Relaxed point defects in ZnBeTe2 (I-42d)

Each is one defect in a periodic cell, named by the atoms that it adds and removes. Nearby atoms may have rearranged, and its site needn't be the most stable one. Unless it was free, the lattice is the bulk crystal's, which may come from another functional.

Be in place of one Te atom (Be13Te23Zn12, charge +4), relaxed in r2SCAN:
48
Lattice="2.9494 -8.8481 -5.844 2.9494 8.8481 -5.844 8.8481 -2.9494 5.844" pbc="T T T"
Zn 5.887 -2.936 -8.764
Zn 5.504 3.281 -8.404
Be 9.052 -0.257 -8.345
Te 4.357 -4.523 -7.29
Te 4.39 1.295 -7.282
Te 7.301 -1.33 -7.242
Be 6.103 -5.487 -6.08
Be 5.874 0.045 -5.795
Be 11.715 0.029 -5.78
Zn 8.778 2.969 -5.779
Be 5.858 5.84 -5.766
Zn 8.815 -2.923 -5.749
Te 4.549 -1.45 -4.374
Te 7.213 1.472 -4.352
Te 4.523 4.417 -4.357
Te 7.17 -4.413 -4.292
Te 13.051 -4.431 -4.307
Te 10.442 -1.447 -4.348
Zn 2.896 0.077 -3.128
Be 11.64 2.897 -3.05
Be 6 3.04 -3.03
Zn 8.848 -5.871 -2.884
Be 5.838 -2.891 -2.904
Be 11.726 -2.912 -2.904
Zn 8.855 0.034 -2.885
Zn 8.938 5.806 -2.78
Te 10.261 -10.055 -1.453
Te 7.353 -1.607 -1.472
Te 7.343 -7.447 -1.408
Te 4.406 -4.223 -1.411
Te 10.276 -4.229 -1.446
Te 1.469 -1.552 -1.404
Te 4.365 1.624 -1.397
Te 10.313 1.681 -1.437
Te 7.305 4.302 -1.417
Be 3.333 -0.345 -0.498
Zn 11.363 5.711 -0.219
Zn 11.764 -5.805 0
Be 8.81 -2.917 -0.014
Zn 6.082 0.034 0.041
Zn 11.768 0.01 -0.018
Be 8.818 2.97 0.006
Te 10.14 -7.312 1.425
Te 7.481 -4.372 1.446
Te 10.097 -1.41 1.432
Te 4.215 -1.38 1.485
Te 7.52 1.539 1.51
Be 8.842 0.033 2.912

Be in place of one Te atom (Be13Te23Zn12, charge -2), loosely relaxed in r2SCAN:
48
Lattice="2.9494 -8.8481 -5.844 2.9494 8.8481 -5.844 8.8481 -2.9494 5.844" pbc="T T T"
Zn 6.561 1.157 -9.014
Zn 5.812 -2.934 -8.757
Be 8.687 0.253 -8.574
Te 4.487 1.268 -7.371
Te 4.424 -4.596 -7.272
Te 7.359 -1.381 -7.221
Zn 3.019 3.023 -5.921
Be 5.892 -6.07 -5.827
Be 5.847 -0.052 -5.809
Zn 8.829 -3 -5.735
Zn 3.144 -8.447 -5.601
Be 5.12 -7.663 -4.696
Te 7.162 -4.461 -4.367
Te 13.081 -4.405 -4.428
Te 4.525 -1.491 -4.356
Te 10.478 -1.458 -4.365
Te 7.224 1.504 -4.435
Te 4.578 4.505 -4.418
Be 5.919 2.997 -3.006
Zn 8.792 -5.877 -2.894
Be 5.839 -2.975 -2.878
Be 11.775 -3.001 -2.912
Zn 2.916 0.021 -2.916
Zn 8.817 0.022 -2.937
Te 4.464 1.698 -1.575
Te 10.298 -10.082 -1.456
Te 4.316 -4.274 -1.525
Te 7.337 -1.593 -1.46
Te 10.305 1.67 -1.5
Te 7.359 4.335 -1.495
Te 7.367 -7.457 -1.352
Te 10.295 -4.273 -1.431
Te 1.382 -1.503 -1.438
Be 2.93 -2.861 -0.089
Zn 5.841 -5.74 -0.036
Be 8.823 -2.907 -0.006
Zn 5.842 0.072 -0.042
Be 8.82 2.977 -0.014
Be 8.879 -8.737 0.068
Zn 11.733 -5.966 0.053
Te 10.198 -1.41 1.399
Te 4.06 -1.217 1.437
Te 7.481 1.511 1.446
Te 7.457 -4.3 1.489
Te 10.206 -7.393 1.584
Be 8.855 -5.83 2.876
Zn 5.802 -2.759 2.92
Be 8.839 0.055 2.91

Be in place of one Te atom (Be13Te23Zn12, charge -4), loosely relaxed in r2SCAN:
48
Lattice="2.9494 -8.8481 -5.844 2.9494 8.8481 -5.844 8.8481 -2.9494 5.844" pbc="T T T"
Zn 5.813 -2.914 -8.807
Te 4.441 1.34 -7.374
Te 4.385 -4.569 -7.333
Te 7.35 -1.329 -7.337
Be 5.841 -0.015 -5.905
Be 5.693 -6.024 -5.771
Zn 8.787 -2.934 -5.803
Zn 3.423 -8.347 -5.333
Be 5.097 -7.409 -4.401
Te 7.165 -4.439 -4.416
Te 13.092 -4.378 -4.45
Te 4.539 -1.476 -4.395
Te 10.487 -1.457 -4.393
Te 7.221 1.479 -4.439
Te 4.543 4.419 -4.413
Zn 3.482 -6.36 -3.496
Be 5.78 -8.763 -3.039
Be 5.885 2.93 -2.967
Zn 8.73 -5.926 -2.921
Be 5.859 -2.983 -2.915
Be 11.795 -2.979 -2.918
Zn 2.891 -0.04 -2.866
Zn 8.831 0 -2.948
Te 4.373 -4.298 -1.51
Te 10.269 -4.283 -1.475
Te 7.332 -1.606 -1.467
Te 10.296 1.632 -1.472
Te 4.391 1.663 -1.509
Te 7.351 4.291 -1.484
Te 10.338 -10.19 -1.432
Te 7.352 -7.586 -1.447
Te 1.415 -1.622 -1.426
Zn 5.903 -5.867 -0.093
Be 2.965 -2.949 -0.067
Zn 11.804 -0.062 -0.055
Be 8.899 -8.792 -0.016
Zn 11.73 -5.949 0.016
Be 8.816 -2.947 -0.009
Zn 5.768 0.003 0.006
Be 8.803 2.971 0.016
Te 7.453 1.472 1.437
Te 10.204 -7.427 1.516
Te 7.534 -4.443 1.451
Te 4.24 -1.515 1.484
Te 10.128 -1.466 1.46
Be 8.917 -5.918 2.892
Zn 5.93 -2.899 2.908
Be 8.759 0.008 2.934

Be in place of one Te atom (Be13Te23Zn12, charge +1, atomic moments summing to 0.5 μB), relaxed in r2SCAN:
48
Lattice="2.9494 -8.8481 -5.844 2.9494 8.8481 -5.844 8.8481 -2.9494 5.844" pbc="T T T"
Zn 5.791 -2.915 -8.853
Zn 5.829 2.819 -8.918
Be 9.023 -0.301 -8.39
Te 4.393 -4.596 -7.33
Te 7.279 -1.386 -7.254
Te 4.382 1.288 -7.324
Be 5.76 -6.082 -5.949
Be 5.796 5.865 -5.927
Be 5.829 0.001 -5.829
Be 11.734 0.02 -5.783
Zn 8.734 2.969 -5.836
Zn 8.739 -3.022 -5.747
Zn 3.703 -7.231 -5.202
Te 7.068 -4.603 -4.399
Te 13.175 -4.305 -4.448
Te 4.542 -1.538 -4.416
Te 10.414 -1.512 -4.361
Te 7.186 1.449 -4.371
Te 4.529 4.44 -4.404
Zn 2.895 -0.093 -3.03
Be 5.938 3.037 -3.034
Zn 8.807 -5.924 -2.931
Be 5.824 -3.037 -2.946
Be 11.775 -3.025 -2.945
Zn 8.84 -0.004 -2.894
Be 11.691 3.018 -2.914
Zn 9.153 5.746 -2.516
Te 4.316 -4.343 -1.525
Te 10.265 -4.298 -1.476
Te 7.332 -1.685 -1.5
Te 4.433 1.579 -1.543
Te 7.322 -7.502 -1.41
Te 1.402 -1.489 -1.358
Te 10.29 1.66 -1.44
Te 7.313 4.285 -1.425
Te 10.418 -10.07 -1.285
Be 2.642 0.354 -0.154
Zn 11.73 -5.929 -0.027
Be 8.824 -2.952 -0.021
Zn 6.015 0.023 -0.039
Zn 11.779 -0.009 -0.029
Be 8.875 3.012 0.067
Te 4.034 -1.218 1.299
Te 7.446 -4.383 1.447
Te 10.13 -1.476 1.446
Te 10.088 -7.314 1.5
Te 7.518 1.503 1.462
Be 8.797 0.007 2.914

Be in place of one Te atom (Be13Te23Zn12, charge +3, atomic moments summing to 0.4 μB), relaxed in r2SCAN:
48
Lattice="2.9494 -8.8481 -5.844 2.9494 8.8481 -5.844 8.8481 -2.9494 5.844" pbc="T T T"
Zn 5.874 -2.967 -8.752
Be 9.049 -0.264 -8.362
Zn 5.522 3.26 -8.411
Te 4.388 -4.591 -7.292
Te 4.387 1.289 -7.28
Te 7.302 -1.348 -7.242
Be 5.954 -5.835 -5.989
Zn 8.767 -2.985 -5.753
Be 5.878 0.027 -5.798
Be 11.73 0.015 -5.779
Zn 8.79 2.959 -5.794
Be 5.861 5.89 -5.801
Te 4.56 -1.48 -4.392
Te 10.428 -1.479 -4.364
Te 7.215 1.473 -4.357
Te 4.541 4.441 -4.38
Te 7.118 -4.515 -4.34
Te 13.127 -4.394 -4.341
Zn 2.935 0.036 -3.073
Be 11.657 2.958 -3.008
Be 5.99 3.059 -3.033
Zn 8.849 -5.889 -2.926
Be 5.859 -2.939 -2.933
Be 11.749 -2.935 -2.926
Zn 8.859 0.024 -2.891
Zn 8.929 5.854 -2.787
Te 10.296 -4.263 -1.468
Te 7.363 -1.632 -1.486
Te 4.436 1.603 -1.482
Te 10.317 1.68 -1.45
Te 10.296 -10.066 -1.441
Te 7.362 -7.464 -1.41
Te 4.412 -4.227 -1.416
Te 1.501 -1.551 -1.433
Te 7.324 4.317 -1.434
Be 2.829 0.234 -0.119
Zn 11.621 5.86 -0.101
Zn 11.788 -5.86 -0.028
Be 8.838 -2.928 -0.028
Zn 6.048 0.032 -0.004
Zn 11.768 0.019 -0.007
Be 8.856 2.999 -0.005
Te 10.13 -7.305 1.444
Te 7.474 -4.36 1.438
Te 10.129 -1.439 1.439
Te 4.153 -1.293 1.421
Te 7.544 1.532 1.469
Be 8.845 0.03 2.899

Be in place of one Te atom (Be13Te23Zn12, charge -1, atomic moments summing to 0.5 μB), loosely relaxed in r2SCAN:
48
Lattice="2.9494 -8.8481 -5.844 2.9494 8.8481 -5.844 8.8481 -2.9494 5.844" pbc="T T T"
Zn 6.715 1.534 -8.853
Zn 5.832 -2.918 -8.778
Be 8.674 0.203 -8.448
Te 4.5 1.285 -7.375
Te 4.391 -4.586 -7.295
Te 7.332 -1.389 -7.188
Be 5.816 -6.058 -5.897
Zn 3.014 3.015 -5.932
Be 5.829 -0.042 -5.791
Be 11.815 0.074 -5.752
Zn 3.29 -8.398 -5.714
Zn 8.813 -3.019 -5.732
Be 5.211 -7.851 -4.618
Te 7.112 -4.521 -4.368
Te 13.176 -4.328 -4.443
Te 4.508 -1.508 -4.373
Te 7.205 1.501 -4.404
Te 4.566 4.501 -4.418
Te 10.453 -1.482 -4.347
Be 5.894 3.006 -2.99
Zn 8.801 -5.898 -2.9
Be 5.81 -3.001 -2.895
Be 11.801 -2.992 -2.924
Zn 2.901 -0.003 -2.95
Zn 8.812 0.021 -2.919
Te 4.424 1.67 -1.565
Te 4.307 -4.324 -1.529
Te 10.293 -4.27 -1.455
Te 7.31 -1.614 -1.474
Te 1.371 -1.548 -1.495
Te 10.302 1.673 -1.495
Te 7.353 4.347 -1.496
Te 10.317 -10.067 -1.45
Te 7.381 -7.469 -1.325
Be 2.884 -2.882 -0.112
Zn 5.838 -5.764 -0.013
Be 8.816 -2.906 -0.025
Zn 5.873 0.081 -0.046
Be 8.871 3.028 -0.016
Zn 11.686 -5.966 0.052
Te 10.191 -1.416 1.383
Te 3.973 -1.131 1.407
Te 7.506 1.54 1.425
Te 7.449 -4.306 1.469
Te 10.198 -7.424 1.584
Be 8.826 -5.86 2.853
Be 8.833 0.052 2.876
Zn 5.857 -2.788 2.962

Be in place of one Te atom (Be13Te23Zn12, charge -3, atomic moments summing to 0.5 μB), loosely relaxed in r2SCAN:
48
Lattice="2.9494 -8.8481 -5.844 2.9494 8.8481 -5.844 8.8481 -2.9494 5.844" pbc="T T T"
Zn 6.606 1.801 -8.944
Zn 5.815 -2.916 -8.797
Te 4.42 -4.582 -7.315
Te 7.344 -1.33 -7.305
Te 4.428 1.297 -7.331
Be 5.858 -6.017 -5.832
Zn 8.806 -2.943 -5.803
Be 5.839 -0.046 -5.847
Zn 3.165 -8.36 -5.455
Be 5.024 -7.502 -4.66
Te 7.187 -4.439 -4.414
Te 13.089 -4.378 -4.443
Te 4.53 -1.495 -4.371
Te 10.479 -1.458 -4.391
Te 7.228 1.486 -4.441
Te 4.567 4.465 -4.418
Be 5.909 2.961 -2.991
Be 5.691 -8.595 -2.916
Zn 8.779 -5.9 -2.934
Be 5.848 -3.002 -2.912
Be 11.78 -2.989 -2.92
Zn 2.9 -0.023 -2.882
Zn 8.827 0.005 -2.943
Te 10.296 -10.137 -1.47
Te 4.34 -4.333 -1.547
Te 10.289 -4.29 -1.46
Te 7.338 -1.621 -1.472
Te 10.305 1.649 -1.488
Te 4.441 1.672 -1.549
Te 7.358 4.31 -1.494
Te 7.352 -7.509 -1.43
Te 1.39 -1.57 -1.432
Zn 5.887 -5.802 -0.062
Be 2.952 -2.913 -0.097
Be 8.878 -8.766 0.004
Zn 11.74 -5.974 0.035
Be 8.824 -2.942 -0.013
Zn 5.806 0.011 -0.024
Zn 11.814 0.009 -0.037
Be 8.817 2.98 -0.009
Te 10.156 -1.456 1.441
Te 7.475 1.482 1.426
Te 10.218 -7.442 1.532
Te 7.512 -4.391 1.464
Te 4.163 -1.393 1.464
Be 8.911 -5.896 2.866
Zn 5.864 -2.848 2.871
Be 8.805 0.027 2.921
